Relaxed structures: Fm-3m LaS(100) on Pm-3m TiTc(100)

5 cells of LaS(100) on 9 of TiTc(100), with [031] along [010]; the film is strained by −0.1% and −0.1% in the plane and +0.2% along its normal. The learned potential PET-MAD placed the film on the substrate, for up to three pairs of terminations. DFT then relaxed up to 6 Å on each side of the interface, with the rest of the substrate held and the rest of the film rigid, and the same atoms of each slab alone.

The interface (20 La, 20 S, 36 Tc and 36 Ti atoms), relaxed in r2SCAN+rVV10:
112
Lattice="9.2641 0 0 0 9.2641 0 0 0 35.84" pbc="T T F"
Ti 0.009 3.086 6.992
Ti 3.097 3.086 6.992
Ti 6.185 3.086 6.992
Ti 0.009 6.174 6.992
Ti 3.097 6.174 6.992
Ti 6.185 6.174 6.992
Ti 0.009 9.262 6.992
Ti 3.097 9.262 6.992
Ti 6.185 9.262 6.992
Tc 1.55 1.543 8.278
Tc 4.639 1.543 8.278
Tc 7.727 1.543 8.278
Tc 1.55 4.631 8.278
Tc 4.639 4.631 8.278
Tc 7.727 4.631 8.278
Tc 1.55 7.719 8.278
Tc 4.639 7.719 8.278
Tc 7.727 7.719 8.278
Ti 0.005 0.001 9.915
Ti 3.093 0.001 9.915
Ti 6.181 0.001 9.915
Ti 0.005 3.089 9.915
Ti 3.093 3.089 9.915
Ti 6.181 3.089 9.915
Ti 0.005 6.177 9.915
Ti 3.093 6.177 9.915
Ti 6.181 6.177 9.915
Tc 1.547 1.544 11.407
Tc 4.635 1.544 11.407
Tc 7.723 1.544 11.407
Tc 1.547 4.632 11.407
Tc 4.635 4.632 11.407
Tc 7.723 4.632 11.407
Tc 1.547 7.72 11.407
Tc 4.635 7.72 11.407
Tc 7.723 7.72 11.407
Ti 3.095 3.085 12.936
Ti 0.003 3.088 12.965
Ti 6.191 3.094 12.973
Ti 3.081 6.175 12.962
Ti 6.181 6.18 12.992
Ti 9.256 6.179 12.998
Ti 0.003 9.251 12.981
Ti 3.089 9.257 12.966
Ti 6.189 9.262 12.966
Tc 1.534 1.532 14.5
Tc 4.645 1.557 14.499
Tc 7.748 1.552 14.521
Tc 1.522 4.632 14.475
Tc 4.649 4.612 14.504
Tc 7.725 4.646 14.542
Tc 4.634 7.731 14.519
Tc 1.555 7.71 14.564
Tc 7.711 7.715 14.565
Ti 3.038 3.066 15.935
Ti 3.087 0.077 16.002
Ti 6.192 0.092 15.965
Ti 0.001 3.119 16.033
Ti 3.109 6.125 15.958
Ti 0.044 9.194 16.049
Ti 6.254 3.092 16.064
Ti 6.124 6.125 16.09
Ti 9.191 6.179 16.142
Tc 1.607 4.738 17.411
Tc 8.08 1.376 17.565
Tc 1.334 1.521 17.627
Tc 4.551 1.798 17.576
Tc 4.554 4.207 17.612
Tc 4.571 7.922 17.614
Tc 7.692 4.777 17.653
Tc 7.108 7.836 17.651
Tc 2.187 7.521 17.753
La 1.194 4.02 19.74
La 8.761 7.745 19.682
La 6.751 2.255 19.808
La 4.973 5.893 19.824
S 5.911 8.605 19.846
La 3.099 0.386 19.888
S 0.301 1.282 19.925
S 4.036 3.122 19.915
S 7.737 4.991 20.082
S 2.197 6.842 20.094
La 0.319 1.268 22.841
S 6.802 2.179 22.831
La 4.028 3.112 22.848
S 1.253 4.038 22.827
S 4.953 5.894 22.835
S 8.66 7.752 22.795
La 5.883 8.668 22.815
S 3.099 0.338 22.865
La 7.735 4.965 22.875
La 2.175 6.821 22.899
La 3.103 0.331 25.8
S 0.321 1.258 25.79
La 6.809 2.183 25.8
S 4.027 3.111 25.79
La 1.25 4.036 25.8
S 7.732 4.964 25.79
La 4.956 5.889 25.8
S 2.174 6.817 25.79
La 8.662 7.742 25.8
S 5.879 8.67 25.79
La 0.322 1.257 28.596
La 4.028 3.109 28.596
La 7.734 4.962 28.596
La 2.175 6.815 28.596
La 5.881 8.668 28.596
S 3.102 0.332 28.845
S 6.808 2.185 28.845
S 1.249 4.037 28.845
S 4.955 5.89 28.845
S 8.661 7.743 28.845

The strained slab of Fm-3m LaS(100) alone (20 La and 20 S atoms), relaxed in r2SCAN+rVV10:
40
Lattice="9.2641 0 0 0 9.2641 0 0 0 22.4" pbc="T T F"
S 0.38 1.377 6.669
S 4.085 3.229 6.669
S 7.791 5.082 6.669
S 2.232 6.935 6.669
S 5.938 8.788 6.669
La 3.159 0.45 6.917
La 6.865 2.303 6.917
La 1.306 4.156 6.917
La 5.012 6.009 6.917
La 8.717 7.861 6.917
La 0.379 1.376 9.692
La 4.085 3.229 9.692
La 7.791 5.082 9.692
La 2.232 6.934 9.692
La 5.938 8.787 9.692
S 3.159 0.449 9.75
S 6.865 2.302 9.75
S 1.306 4.155 9.75
S 5.012 6.008 9.75
S 8.717 7.861 9.75
La 3.161 0.447 12.663
S 0.378 1.375 12.653
La 6.866 2.3 12.663
S 4.084 3.228 12.653
La 1.308 4.153 12.663
S 7.79 5.08 12.653
La 5.013 6.005 12.663
S 2.231 6.933 12.653
La 8.719 7.858 12.663
S 5.937 8.786 12.653
La 0.38 1.373 15.46
La 4.085 3.226 15.46
La 7.791 5.079 15.46
La 2.232 6.931 15.46
La 5.938 8.784 15.46
S 3.159 0.448 15.709
S 6.865 2.301 15.709
S 1.307 4.154 15.709
S 5.012 6.006 15.709
S 8.718 7.859 15.709

The interface (20 La, 20 S, 36 Tc and 36 Ti atoms), relaxed in r2SCAN+rVV10:
112
Lattice="9.2641 0 0 0 9.2641 0 0 0 35.84" pbc="T T F"
Tc 1.546 1.546 6.933
Tc 4.634 1.546 6.933
Tc 7.722 1.546 6.933
Tc 1.546 4.634 6.933
Tc 4.634 4.634 6.933
Tc 7.722 4.634 6.933
Tc 1.546 7.722 6.933
Tc 4.634 7.722 6.933
Tc 7.722 7.722 6.933
Ti 0.004 0.002 8.278
Ti 3.092 0.002 8.278
Ti 6.18 0.002 8.278
Ti 0.004 3.09 8.278
Ti 3.092 3.09 8.278
Ti 6.18 3.09 8.278
Ti 0.004 6.178 8.278
Ti 3.092 6.178 8.278
Ti 6.18 6.178 8.278
Tc 1.546 1.545 9.82
Tc 4.634 1.545 9.82
Tc 7.722 1.545 9.82
Tc 1.546 4.633 9.82
Tc 4.634 4.633 9.82
Tc 7.722 4.633 9.82
Tc 1.546 7.721 9.82
Tc 4.634 7.721 9.82
Tc 7.722 7.721 9.82
Ti 3.087 0 11.389
Ti 6.175 0 11.389
Ti 9.263 0 11.389
Ti 3.087 3.088 11.389
Ti 6.175 3.088 11.389
Ti 9.263 3.088 11.389
Ti 3.087 6.176 11.389
Ti 6.175 6.176 11.389
Ti 9.263 6.176 11.389
Tc 1.545 1.541 12.918
Tc 4.636 1.549 12.94
Tc 7.72 1.542 12.934
Tc 1.538 4.626 12.941
Tc 4.627 4.635 12.915
Tc 7.719 4.632 12.933
Tc 1.545 7.711 12.924
Tc 4.627 7.729 12.925
Tc 7.718 7.719 12.919
Ti 3.086 3.087 14.448
Ti 3.07 6.184 14.437
Ti 6.187 6.186 14.393
Ti 3.1 9.256 14.44
Ti 9.248 9.256 14.395
Ti 6.17 0.018 14.48
Ti 0.006 3.09 14.461
Ti 6.168 3.08 14.454
Ti 9.263 6.154 14.475
Tc 1.569 1.538 16.015
Tc 4.608 4.64 16.002
Tc 4.615 1.538 16.145
Tc 7.708 1.581 16.09
Tc 7.726 4.589 16.085
Tc 1.53 7.703 16.057
Tc 4.641 7.729 16.065
Tc 7.719 7.719 16.061
Tc 1.553 4.636 16.153
Ti 9.25 0.064 17.237
Ti 6.201 6.109 17.236
Ti 3.098 3.112 17.443
Ti 3.115 6.298 17.449
Ti 3.043 9.111 17.45
Ti 0.198 2.971 17.499
Ti 5.958 3.188 17.475
Ti 6.274 0.086 17.581
Ti 9.137 6.082 17.571
S 4.846 3.929 19.91
S 3.012 7.709 19.886
S 1.132 2.225 19.961
S 6.692 0.267 20.109
La 3.965 1.238 20.145
La 7.636 3.086 20.081
S 8.584 5.894 20.095
La 5.744 6.779 20.1
La 0.258 8.637 20.093
La 2.034 4.921 20.16
La 1.153 2.158 22.936
La 4.848 3.998 22.925
La 6.704 0.294 23.006
S 3.927 1.22 23.033
S 7.633 3.077 22.996
S 2.078 4.934 23.043
La 8.566 5.861 22.999
S 5.784 6.779 22.995
La 3.004 7.708 22.951
S 0.224 8.639 22.991
S 6.706 0.3 25.922
La 3.93 1.225 25.932
S 1.148 2.153 25.922
La 7.636 3.078 25.932
S 4.853 4.006 25.922
La 2.077 4.931 25.932
S 8.559 5.859 25.922
La 5.783 6.784 25.932
S 3.001 7.712 25.922
La 0.225 8.636 25.932
La 6.708 0.298 28.729
La 1.149 2.151 28.729
La 4.855 4.004 28.729
La 8.56 5.857 28.729
La 3.002 7.71 28.729
S 3.929 1.226 28.978
S 7.635 3.079 28.978
S 2.076 4.932 28.978
S 5.782 6.785 28.978
S 0.223 8.638 28.978
